Relaxed structures: Pm-3m PrMg(100) on Fm-3m Rh(100)

1 cell of PrMg(100) on 2 of Rh(100), with [001] along [001]; the film is strained by −2.9% and −2.9% in the plane and +4.9% along its normal. The learned potential PET-MAD placed the film on the substrate, for up to three pairs of terminations. DFT then relaxed up to 6 Å on each side of the interface, with the rest of the substrate held and the rest of the film rigid, and the same atoms of each slab alone.

The interface (3 Mg, 3 Pr and 14 Rh atoms), relaxed in r2SCAN+rVV10:
20
Lattice="2.6831 2.6831 0 -2.6831 2.6831 0 0 0 38.4" pbc="T T F"
Rh -2.678 2.68 7.104
Rh 0.005 2.68 7.104
Rh -1.34 1.339 8.912
Rh -1.34 4.022 8.912
Rh -2.683 2.683 10.806
Rh 0.001 2.683 10.806
Rh -1.342 1.342 12.7
Rh 1.342 1.342 12.7
Rh 0 2.684 14.592
Rh 0 5.365 14.592
Rh 1.338 1.341 16.449
Rh -1.341 1.342 16.506
Rh -0.003 2.692 18.355
Rh -0.004 5.357 18.356
Pr 1.317 1.337 20.51
Mg 1.341 4.019 22.854
Pr -1.332 4.019 24.794
Mg -1.328 1.336 26.769
Pr -1.333 4.009 28.926
Mg 1.353 4.008 31.05

The strained slab of Pm-3m PrMg(100) alone (3 Mg and 3 Pr atoms), relaxed in r2SCAN+rVV10:
6
Lattice="2.6831 2.6831 0 -2.6831 2.6831 0 0 0 24" pbc="T T F"
Pr 0.584 1.344 6.961
Mg 0.584 4.027 8.91
Pr 0.584 1.344 10.913
Mg 0.584 4.027 12.953
Pr 0.579 1.334 15.11
Mg 0.581 4.016 17.235

The interface (3 Mg, 3 Pr and 14 Rh atoms), relaxed in r2SCAN+rVV10:
20
Lattice="2.6831 2.6831 0 -2.6831 2.6831 0 0 0 35.84" pbc="T T F"
Rh -2.678 2.68 6.608
Rh 0.005 2.68 6.608
Rh -1.34 1.339 8.416
Rh -1.34 4.022 8.416
Rh -2.683 2.683 10.309
Rh 0.001 2.683 10.309
Rh -1.342 1.342 12.204
Rh 1.342 1.342 12.204
Rh 0 0 14.094
Rh 0 2.683 14.094
Rh -1.342 1.342 15.975
Rh 1.341 1.342 16.006
Rh 0 0 17.84
Rh 0 2.683 17.841
Mg -1.341 1.342 19.535
Pr -1.342 4.024 20.998
Mg 1.343 4.023 23.038
Pr -1.339 4.024 25.16
Mg -1.337 1.34 27.261
Pr -1.337 4.019 29.233

The strained slab of Pm-3m PrMg(100) alone (3 Mg and 3 Pr atoms), relaxed in r2SCAN+rVV10:
6
Lattice="2.6831 2.6831 0 -2.6831 2.6831 0 0 0 24" pbc="T T F"
Mg -1.338 1.338 6.934
Pr -1.338 4.022 9.079
Mg -1.338 1.34 11.117
Pr -1.338 4.024 13.162
Mg -1.336 1.339 15.262
Pr -1.336 4.019 17.235
